Relaxed point defects in Ta3Ge (I-4)

Each is one defect in a periodic cell, named by the atoms that it adds and removes. Nearby atoms may have rearranged, and its site needn't be the most stable one. Unless it was free, the lattice is the bulk crystal's, which may come from another functional.

One interstitial Co atom (CoGe16Ta48), relaxed in r2SCAN with the lattice free:
65
Lattice="-0.0095 -0.0236 10.3483 0.0803 -10.3513 0.0237 10.4372 -0.08 -0.0095" pbc="T T T"
Ta 8.251 -3.254 0.038
Ta 2.258 -7.194 0.147
Ta 9.56 -6.232 0.138
Ta 0.929 -4.173 0.114
Ge 4.993 -7.392 1.23
Ge 5.507 -3.093 1.177
Ge 8.34 -10.186 1.341
Ta 0.202 -8.882 1.258
Ta 3.728 -5.059 1.326
Ta 10.305 -1.577 1.25
Ge 2.191 -0.286 1.342
Ta 6.762 -5.381 1.36
Ta 1.049 -6.062 2.519
Ta 9.446 -4.38 2.481
Ta 3.057 -8.436 2.639
Ta 8.501 -7.459 2.556
Ta 2.003 -2.983 2.552
Ta 7.468 -2.067 2.611
Ta 4.36 -1.095 2.642
Ta 6.2 -9.408 2.662
Ge 0.294 -8.221 3.819
Ta 5.382 -3.757 3.764
Ge 10.212 -2.242 3.81
Ta 9.011 -10.305 3.886
Ta 5.115 -6.746 3.869
Ge 7.427 -5.493 3.949
Ge 3.079 -4.944 3.945
Ta 1.532 -0.144 3.945
Ta 4.304 -9.532 4.909
Ta 6.263 -0.953 5.038
Ta 7.313 -8.212 5.129
Ta 3.265 -2.302 5.121
Ta 2.227 -7.139 5.161
Ta 9.579 -6.26 5.237
Ta 8.234 -3.243 5.202
Ta 0.918 -4.163 5.268
Ge 5.594 -3.138 6.318
Ge 4.994 -7.433 6.402
Ta 10.377 -1.584 6.414
Ge 8.423 -10.244 6.462
Ta 0.234 -8.804 6.458
Ta 6.767 -5.435 6.516
Ta 3.746 -5.076 6.534
Ge 2.258 -0.224 6.511
Co 4.178 -9.417 7.489
Ta 8.464 -7.459 7.694
Ta 0.857 -5.931 7.685
Ta 9.381 -4.323 7.659
Ta 2.013 -3.031 7.718
Ta 2.653 -7.793 7.821
Ta 7.512 -2.083 7.794
Ta 4.447 -1.362 7.905
Ta 6.439 -9.577 7.972
Ge 0.222 -8.146 9.05
Ta 5.114 -6.824 8.996
Ta 5.344 -3.829 8.967
Ge 10.301 -2.225 9.013
Ta 1.684 -10.364 9.086
Ta 9.058 -10.318 9.093
Ge 7.41 -5.533 9.134
Ge 3.024 -5.094 9.091
Ta 4.291 -9.575 10.218
Ta 6.259 -0.993 10.243
Ta 7.277 -8.205 10.33
Ta 3.207 -2.297 10.309
